Relaxed point defects in Ag2SnTe2S (Cmc21)

Each is one defect in a periodic cell, named by the atoms that it adds and removes. Nearby atoms may have rearranged, and its site needn't be the most stable one. Unless it was free, the lattice is the bulk crystal's, which may come from another functional.

One interstitial Co atom (Ag16CoS8Sn8Te16, charge +2, atomic moments summing to 2.7 μB), loosely relaxed in r2SCAN+rVV10:
49
Lattice="0 -7.5021 7.0838 0 -7.5021 -7.0838 13.3506 0 0" pbc="T T T"
Ag 11.391 -8.83 -3.68
Sn 6.652 -8.745 -3.592
Ag 8.717 -5.354 -3.603
Ag 1.822 -8.799 -3.53
Sn 13.347 -4.93 -3.548
Ag 4.685 -4.954 -3.328
Te 4.334 -9.953 -2.857
Te 8.938 -9.971 -2.827
Te 2.278 -6.198 -2.774
Te 11.144 -6.27 -2.673
S 13.273 -10.148 -2.597
S 6.655 -6.438 -2.611
Ag 8.563 -2.619 -0.26
Ag 4.486 -9.694 -0.173
Ag 1.505 -13.94 -0.144
Sn 13.318 -10.059 -0.062
Ag 8.7 -9.864 -0.146
Sn 6.795 -6.441 -0.07
Ag 1.924 -6.138 -0.072
Sn 6.853 -13.955 -0.032
Ag 11.692 -13.821 -0.023
Ag 11.487 -6.229 0.047
Sn 13.309 -2.581 -0.008
Ag 4.703 -2.602 0.133
Te 9.122 -12.608 0.73
Te 10.968 -1.393 0.701
Te 11.067 -8.829 0.848
Te 4.485 -5.271 0.825
Te 9.014 -5.121 0.777
Te 2.232 -1.36 0.843
Te 2.157 -8.739 0.858
S 6.706 -1.23 0.917
S 0.051 -12.318 1.004
Te 5.024 -12.256 1.01
S 0.026 -4.866 0.983
S 6.591 -8.795 1.054
Co 7.265 -11.047 1.828
Ag 4.724 -5.095 3.546
Ag 8.667 -5.104 3.486
Sn 0.006 -4.944 3.522
Ag 1.769 -8.804 3.56
Ag 11.337 -8.825 3.569
Sn 6.446 -8.592 3.615
Te 8.72 -10.06 4.043
Te 2.274 -6.193 4.365
Te 11.099 -6.205 4.383
S 13.246 -10.157 4.536
Te 4.222 -9.858 4.505
S 6.71 -6.312 4.535

One interstitial Ni atom (Ag16NiS8Sn8Te16, charge +2), relaxed in r2SCAN+rVV10:
49
Lattice="0 -7.5021 7.0838 0 -7.5021 -7.0838 13.3506 0 0" pbc="T T T"
Ni 3.016 -6.797 -4.943
Ag 1.993 -8.841 -3.607
Ag 11.413 -8.815 -3.552
Ag 4.582 -5.026 -3.598
Sn 13.212 -4.829 -3.57
Sn 6.703 -8.71 -3.518
Ag 8.556 -5.127 -3.531
Te 4.441 -9.991 -2.673
Te 8.961 -9.971 -2.75
Te 2.15 -6.173 -2.702
Te 11.055 -6.201 -2.697
S 0.044 -10.1 -2.624
S 6.577 -6.386 -2.593
Ag 1.646 -13.731 -0.134
Sn 13.315 -10.02 -0.061
Ag 5.09 -2.633 -0.102
Ag 8.666 -2.513 -0.077
Sn 6.732 -13.924 -0.043
Ag 11.334 -13.644 -0.009
Ag 4.696 -9.92 0.038
Ag 8.671 -9.896 -0.024
Sn 6.693 -6.347 -0.045
Ag 11.52 -6.088 0.001
Ag 1.942 -6.255 0.128
Sn 0.076 -2.389 0.069
Te 2.615 -1.289 0.737
Te 4.326 -12.739 0.754
Te 8.878 -12.513 0.828
Te 2.256 -8.866 0.846
Te 11.107 -8.717 0.807
Te 4.408 -5.119 0.823
Te 8.951 -5.106 0.818
Te 11.087 -1.263 0.819
S 6.671 -8.656 0.942
S 13.258 -12.311 0.952
S 0.082 -4.742 0.951
S 6.797 -1.171 1.007
Ag 11.47 -8.78 3.527
Sn 6.728 -8.743 3.486
Ag 4.791 -5.068 3.539
Ag 8.557 -5.089 3.536
Sn 13.327 -4.914 3.5
Ag 1.902 -8.788 3.569
Te 8.992 -9.989 4.295
Te 4.424 -9.942 4.33
Te 2.255 -6.167 4.315
Te 11.073 -6.159 4.346
S 6.664 -6.458 4.497
S 0.011 -10.09 4.588

One interstitial Ni atom (Ag16NiS8Sn8Te16, charge +4), relaxed in r2SCAN+rVV10:
49
Lattice="0 -7.5021 7.0838 0 -7.5021 -7.0838 13.3506 0 0" pbc="T T T"
Ag 11.207 -9.003 -3.685
Sn 0.132 -4.869 -3.593
Sn 6.647 -8.809 -3.54
Ag 1.884 -8.732 -3.508
Ag 9.01 -5.53 -3.386
Ag 4.97 -4.849 -3.319
Te 4.3 -10.038 -2.866
Te 2.485 -6.102 -2.866
Te 8.863 -10.132 -2.632
S 13.289 -10.097 -2.643
S 6.768 -6.488 -2.575
Te 11.433 -6.432 -2.639
Sn 6.882 -14.013 -0.169
Ag 1.444 -13.859 -0.223
Ag 4.439 -9.678 -0.191
Ag 1.992 -6.032 -0.172
Ag 8.456 -2.568 -0.182
Sn 13.257 -9.944 -0.098
Sn 6.696 -6.243 -0.03
Sn 13.24 -2.511 -0.024
Ag 4.602 -2.437 -0.03
Ag 11.637 -13.733 0.052
Ag 8.356 -10.132 0.108
Ag 11.505 -6.28 0.102
Te 10.87 -8.867 0.745
Te 10.867 -1.304 0.694
Te 2.114 -8.615 0.81
S 6.523 -8.548 0.831
Te 9.047 -5.084 0.771
Te 2.165 -1.244 0.828
Te 9.064 -12.685 0.926
Te 4.429 -5.025 0.874
S 0.012 -4.811 0.942
S 6.615 -1.204 0.944
S 0.047 -12.214 0.958
Te 5.243 -12.107 1.01
Ni 7.25 -11.458 2.384
Sn 6.494 -8.983 3.325
Ag 11.283 -8.782 3.441
Ag 1.63 -8.647 3.516
Ag 8.618 -5.192 3.457
Sn 0.023 -4.913 3.505
Ag 4.964 -5.162 3.571
Te 8.85 -10.26 4.143
Te 2.35 -6.106 4.344
Te 4.1 -9.818 4.381
S 6.783 -6.658 4.405
Te 11.121 -6.199 4.415
S 13.191 -10.115 4.506

One interstitial Ni atom (Ag16NiS8Sn8Te16), loosely relaxed in r2SCAN+rVV10:
49
Lattice="0 -7.5021 7.0838 0 -7.5021 -7.0838 13.3506 0 0" pbc="T T T"
Ni 3.965 -7.611 -4.154
Sn 6.385 -8.403 -3.844
Ag 1.62 -8.916 -3.664
Ag 8.706 -5.033 -3.684
Ag 11.118 -8.806 -3.57
Sn 0.041 -4.917 -3.607
Ag 4.722 -5.044 -3.078
Te 8.589 -9.771 -2.863
Te 11.124 -6.159 -2.776
S 13.116 -10.166 -2.679
Te 4.203 -9.817 -2.679
Te 2.229 -6.333 -2.625
S 6.867 -6.245 -2.457
Ag 8.997 -2.623 -0.201
Sn 6.72 -14.023 -0.051
Ag 1.852 -13.629 -0.091
Sn 13.309 -10.116 -0.128
Ag 8.553 -9.975 -0.145
Ag 4.654 -9.197 -0.106
Ag 11.526 -6.217 -0.07
Ag 4.934 -2.391 -0.133
Ag 11.423 -13.799 0.005
Sn 6.842 -6.235 0.019
Sn 0.265 -2.646 -0.007
Ag 2.148 -6.431 0.198
Te 8.92 -12.582 0.675
Te 11.055 -8.862 0.665
S 7.039 -1.332 0.719
Te 4.519 -4.996 0.759
Te 11.297 -1.429 0.785
Te 2.523 -1.199 0.819
S 13.309 -12.392 0.936
Te 9.119 -5.114 0.921
Te 2.195 -9.055 1.021
S 6.737 -8.564 0.97
S 0.124 -5.01 0.966
Te 4.381 -13.247 1.287
Ag 11.433 -8.721 3.374
Sn 6.662 -8.664 3.513
Sn 13.309 -4.991 3.472
Ag 4.801 -4.893 3.465
Ag 8.556 -4.952 3.614
Ag 1.786 -8.69 3.754
Te 8.974 -9.898 4.176
Te 4.345 -9.861 4.252
Te 2.312 -6.058 4.332
Te 11.046 -6.181 4.372
S 13.238 -10.157 4.475
S 6.612 -6.354 4.502

One interstitial Ni atom (Ag16NiS8Sn8Te16, charge +1, atomic moments summing to 0.9 μB), loosely relaxed in r2SCAN+rVV10:
49
Lattice="0 -7.5021 7.0838 0 -7.5021 -7.0838 13.3506 0 0" pbc="T T T"
Ni 3.009 -6.774 -4.951
Ag 1.981 -8.834 -3.611
Ag 11.42 -8.804 -3.555
Ag 4.641 -5.035 -3.558
Sn 13.225 -4.839 -3.567
Sn 6.69 -8.711 -3.532
Ag 8.555 -5.106 -3.539
Te 8.959 -9.958 -2.753
Te 4.435 -9.984 -2.697
Te 2.143 -6.152 -2.686
Te 11.046 -6.189 -2.711
S 0.034 -10.105 -2.622
S 6.608 -6.396 -2.585
Ag 1.661 -13.699 -0.141
Sn 13.323 -10.031 -0.06
Ag 5.05 -2.578 -0.086
Ag 8.684 -2.517 -0.062
Sn 6.721 -13.906 -0.031
Ag 11.342 -13.678 0.001
Ag 4.715 -9.915 0.015
Ag 8.667 -9.913 -0.03
Sn 6.687 -6.363 -0.037
Ag 11.485 -6.099 -0.01
Ag 1.967 -6.254 0.14
Sn 0.088 -2.445 0.061
Te 2.529 -1.291 0.706
Te 4.377 -12.689 0.774
Te 8.897 -12.529 0.817
Te 2.259 -8.881 0.843
Te 11.106 -8.735 0.799
Te 4.436 -5.099 0.818
Te 8.939 -5.118 0.82
Te 11.115 -1.306 0.813
S 13.249 -12.318 0.958
S 6.685 -8.665 0.951
S 0.055 -4.794 0.957
S 6.81 -1.164 1.003
Ag 11.444 -8.773 3.523
Sn 6.717 -8.728 3.498
Ag 4.784 -5.086 3.539
Ag 8.571 -5.078 3.54
Sn 13.324 -4.918 3.5
Ag 1.895 -8.8 3.566
Te 8.98 -9.973 4.305
Te 4.429 -9.923 4.334
Te 2.248 -6.168 4.301
Te 11.071 -6.153 4.356
S 6.677 -6.442 4.503
S 13.335 -10.091 4.577

One interstitial Ni atom (Ag16NiS8Sn8Te16, charge +3, atomic moments summing to 0.8 μB), relaxed in r2SCAN+rVV10:
49
Lattice="0 -7.5021 7.0838 0 -7.5021 -7.0838 13.3506 0 0" pbc="T T T"
Ag 11.215 -9.033 -3.691
Sn 0.128 -4.891 -3.582
Ag 1.89 -8.757 -3.527
Sn 6.643 -8.791 -3.538
Ag 9.016 -5.532 -3.387
Ag 4.953 -4.84 -3.319
Te 4.317 -10.045 -2.863
Te 2.481 -6.124 -2.878
Te 8.86 -10.093 -2.628
S 13.293 -10.109 -2.639
S 6.761 -6.47 -2.575
Te 11.432 -6.456 -2.64
Sn 6.876 -14 -0.156
Ag 1.441 -13.858 -0.236
Ag 4.427 -9.65 -0.184
Ag 1.973 -6.008 -0.19
Ag 8.46 -2.56 -0.175
Sn 13.252 -9.965 -0.089
Ag 11.629 -13.714 0.008
Sn 6.691 -6.238 -0.031
Ag 4.634 -2.466 -0.008
Sn 13.246 -2.506 -0.02
Ag 8.375 -10.112 0.114
Ag 11.479 -6.255 0.097
Te 10.886 -1.287 0.689
Te 10.892 -8.859 0.759
Te 2.094 -8.596 0.787
S 6.526 -8.547 0.83
Te 9.017 -5.076 0.78
Te 2.177 -1.246 0.811
Te 9.062 -12.675 0.918
Te 4.422 -5.053 0.888
S 0.003 -4.807 0.94
S 0.044 -12.233 0.969
Te 5.224 -12.108 1.006
S 6.62 -1.191 0.956
Ni 7.246 -11.458 2.379
Sn 6.499 -8.973 3.321
Ag 11.274 -8.812 3.465
Ag 1.644 -8.687 3.497
Ag 8.616 -5.16 3.481
Sn 0.028 -4.918 3.5
Ag 4.977 -5.175 3.589
Te 8.839 -10.252 4.147
Te 2.341 -6.131 4.324
Te 4.124 -9.804 4.402
S 6.803 -6.658 4.421
Te 11.118 -6.206 4.385
S 13.199 -10.131 4.508
